Relaxed structures: P63/mmc Ho(10-10) on P63mc BeO(10-10)

4 cells of Ho(10-10) on 7 of BeO(10-10), with [2-423] along [1-21-6]; the film is strained by +4.7% and −1.5% in the plane and −1.1% along its normal. The learned potential PET-MAD placed the film on the substrate, for up to three pairs of terminations. DFT then relaxed up to 6 Å on each side of the interface, with the rest of the substrate held and the rest of the film rigid, and the same atoms of each slab alone.

The interface (Be98Ho32O98), relaxed in r2SCAN+rVV10:
228
Lattice="2.6887 8.7324 0 -8.0661 4.3662 0 0 0 40.32" pbc="T T F"
O -2.69 2.743 6.58
O -0.001 2.743 6.58
O -5.379 7.109 6.58
O -2.69 7.109 6.58
O -0.001 7.109 6.58
O -5.379 11.476 6.58
O -2.69 11.476 6.58
Be -5.379 4.226 6.803
Be -2.69 4.226 6.803
Be -0.002 4.226 6.803
Be -5.379 8.592 6.803
Be -2.69 8.592 6.803
Be -0.002 8.593 6.803
Be -5.379 12.959 6.803
Be -4.034 2.197 7.214
Be -1.345 2.197 7.214
Be -6.723 6.563 7.214
Be -4.034 6.563 7.214
Be -1.345 6.563 7.214
Be 1.344 6.563 7.214
Be -4.034 10.929 7.214
O -6.724 4.905 7.28
O -4.035 4.905 7.28
O -1.346 4.905 7.28
O 1.342 4.905 7.28
O -4.035 9.271 7.28
O -1.346 9.271 7.28
O 1.342 9.271 7.28
O -4.034 2.722 8.872
O -1.345 2.722 8.872
Be -6.722 4.351 8.903
Be -4.033 4.351 8.903
Be -1.344 4.351 8.903
O -6.723 7.088 8.872
O -4.034 7.088 8.872
O -1.345 7.088 8.872
O 1.343 7.088 8.872
Be -6.722 8.717 8.903
Be -4.033 8.717 8.903
Be -1.344 8.718 8.903
Be 1.344 8.717 8.903
O -4.034 11.454 8.872
O 0 0.537 9.631
Be -2.689 2.193 9.624
Be 0 2.193 9.624
O -5.377 4.903 9.631
O -2.689 4.903 9.631
O 0 4.903 9.631
Be -5.378 6.559 9.624
Be -2.689 6.559 9.624
Be 0 6.559 9.624
O -5.377 9.27 9.631
O -2.689 9.27 9.631
O 0 9.27 9.631
Be -5.378 10.925 9.624
Be -2.689 10.925 9.624
Be 0 0 11.185
O -2.689 2.716 11.185
O 0 2.716 11.185
Be -5.377 4.366 11.185
Be -2.689 4.366 11.185
Be 0 4.366 11.185
O -5.377 7.082 11.185
O -2.689 7.082 11.185
O 0 7.082 11.185
Be -5.377 8.732 11.185
Be -2.689 8.732 11.185
Be 0 8.732 11.185
O -5.377 11.448 11.185
O -2.689 11.448 11.185
Be -4.033 2.183 11.962
Be -1.344 2.183 11.962
O -6.722 4.899 11.962
O -4.033 4.899 11.962
O -1.344 4.899 11.962
O 1.344 4.899 11.962
Be -6.722 6.549 11.962
Be -4.033 6.549 11.962
Be -1.344 6.549 11.962
Be 1.344 6.549 11.962
O -4.033 9.265 11.962
O -1.344 9.265 11.962
O 1.344 9.265 11.962
Be -4.033 10.915 11.962
O -4.033 2.716 13.514
O -1.344 2.716 13.514
Be -6.722 4.366 13.514
Be -4.033 4.366 13.514
Be -1.344 4.366 13.514
Be 1.344 4.366 13.514
O -6.722 7.082 13.514
O -4.033 7.082 13.514
O -1.344 7.082 13.514
O 1.344 7.082 13.514
Be -4.033 8.732 13.514
Be -1.344 8.732 13.514
Be 1.344 8.732 13.514
O -4.033 11.448 13.514
O 0 0.533 14.29
Be -2.689 2.183 14.29
Be 0 2.183 14.29
O -5.377 4.899 14.29
O -2.689 4.899 14.29
O 0 4.899 14.29
Be -5.377 6.549 14.29
Be -2.689 6.549 14.29
Be 0 6.549 14.29
O -5.377 9.265 14.29
O -2.689 9.265 14.29
O 0 9.265 14.29
Be -5.377 10.915 14.29
Be -2.689 10.915 14.29
Be 0 0 15.842
O -2.689 2.716 15.842
O 0 2.716 15.842
Be -5.377 4.366 15.842
Be -2.689 4.366 15.842
Be 0 4.366 15.842
O -5.377 7.082 15.842
O -2.689 7.082 15.842
O 0 7.082 15.842
Be -5.377 8.732 15.842
Be -2.689 8.732 15.842
Be 0 8.732 15.842
O -5.377 11.448 15.842
O -2.689 11.448 15.842
Be -4.033 2.183 16.619
Be -1.344 2.183 16.619
O -6.722 4.899 16.619
O -4.033 4.899 16.619
O -1.344 4.899 16.619
O 1.344 4.899 16.619
Be -6.722 6.549 16.619
Be -4.033 6.549 16.619
Be -1.344 6.549 16.619
Be 1.344 6.549 16.619
O -4.033 9.265 16.619
O -1.344 9.265 16.619
O 1.344 9.265 16.619
Be -4.033 10.915 16.619
O -4.024 2.716 18.189
O -1.351 2.715 18.19
Be -6.707 4.363 18.165
Be -4.041 4.366 18.176
Be -1.334 4.366 18.177
Be 1.336 4.371 18.169
O -6.721 7.085 18.158
O -4.034 7.08 18.17
O -1.344 7.085 18.166
O 1.337 7.082 18.179
Be -4.029 8.735 18.17
Be -1.349 8.738 18.179
Be 1.331 8.732 18.166
O -4.03 11.446 18.176
O 0.005 0.538 18.892
Be 0.017 2.186 18.929
O -2.689 4.902 18.934
Be -5.394 6.531 18.917
Be -2.674 6.556 18.918
O -5.38 9.263 18.92
Be -5.383 10.903 18.935
Be -2.692 2.17 18.962
O -5.372 4.895 18.96
O 0 4.893 18.956
Be -0.014 6.532 18.952
O -2.69 9.266 18.953
O -0.011 9.269 18.958
Be -2.683 10.911 18.95
Be -8.039 4.36 20.4
O 0.04 2.712 20.493
Be -2.677 4.402 20.474
O -5.386 7.071 20.484
O -2.697 7.087 20.492
O -0.047 7.068 20.51
Be -5.389 8.732 20.469
Be -2.708 8.741 20.547
Be -0.029 8.71 20.542
O -5.387 11.46 20.511
O -2.674 11.459 20.506
O -2.666 2.732 20.624
Be -5.386 4.364 20.605
Be 0.019 4.362 20.58
Be -4.037 6.46 21.017
Be -1.259 2.072 21.164
O -6.776 4.881 21.245
Be 1.282 6.508 21.221
O 1.369 9.248 21.166
O -4.071 9.296 21.232
Be -3.998 10.905 21.223
O -3.994 4.939 21.305
O -1.356 4.885 21.271
O 1.386 4.931 21.256
Be -6.711 6.471 21.309
Be -1.38 6.492 21.337
O -1.361 9.272 21.294
Be -1.393 10.873 21.333
Ho -2.378 3.765 23.1
Ho 2.323 8.672 23.106
Ho -5.255 9.465 23.22
Ho -1.492 9.075 23.578
Ho -3.99 6.449 24.041
Ho -5.485 3.23 24.435
Ho -0.292 6.168 24.393
Ho -7.208 7.065 24.524
Ho -1.789 1.606 26.147
Ho -4.234 8.52 26.327
Ho -2.821 4.859 26.407
Ho -5.715 11.584 26.364
Ho -6.203 5.518 27.2
Ho -0.988 7.685 27.337
Ho 0.427 4.394 27.353
Ho -2.281 11.014 27.491
Ho -2.287 3.337 29.379
Ho -3.632 6.612 29.379
Ho 1.746 8.795 29.379
Ho -4.976 9.886 29.379
Ho -5.646 3.885 30.464
Ho -0.268 6.068 30.464
Ho -6.99 7.16 30.464
Ho -1.613 9.343 30.464
Ho -1.613 1.7 32.444
Ho -2.958 4.975 32.444
Ho -4.302 8.249 32.444
Ho -5.646 11.524 32.444
Ho 0.404 4.426 33.531
Ho -6.318 5.518 33.531
Ho -0.94 7.701 33.531
Ho -2.285 10.975 33.531

The strained slab of P63/mmc Ho(10-10) alone (Ho32), relaxed in r2SCAN+rVV10:
32
Lattice="2.6887 8.7324 0 -8.0661 4.3662 0 0 0 24" pbc="T T F"
Ho -2.359 3.161 6.982
Ho -3.703 6.436 6.982
Ho 1.674 8.619 6.982
Ho -5.048 9.71 6.982
Ho -5.72 3.707 8.064
Ho -0.343 5.89 8.064
Ho -7.065 6.982 8.064
Ho -1.687 9.165 8.064
Ho -1.687 1.524 9.926
Ho -3.031 4.798 9.927
Ho -4.376 8.073 9.927
Ho -5.72 11.348 9.927
Ho 0.329 4.253 11.014
Ho -6.392 5.345 11.014
Ho -1.015 7.528 11.014
Ho -2.359 10.802 11.014
Ho -2.359 3.16 13.069
Ho -3.703 6.435 13.069
Ho 1.674 8.618 13.069
Ho -5.048 9.71 13.069
Ho -5.717 3.709 14.154
Ho -0.34 5.892 14.154
Ho -7.062 6.983 14.154
Ho -1.684 9.166 14.154
Ho -1.685 1.524 16.134
Ho -3.03 4.798 16.134
Ho -4.374 8.073 16.134
Ho -5.718 11.348 16.134
Ho 0.332 4.25 17.221
Ho -6.389 5.341 17.221
Ho -1.012 7.524 17.221
Ho -2.356 10.799 17.221
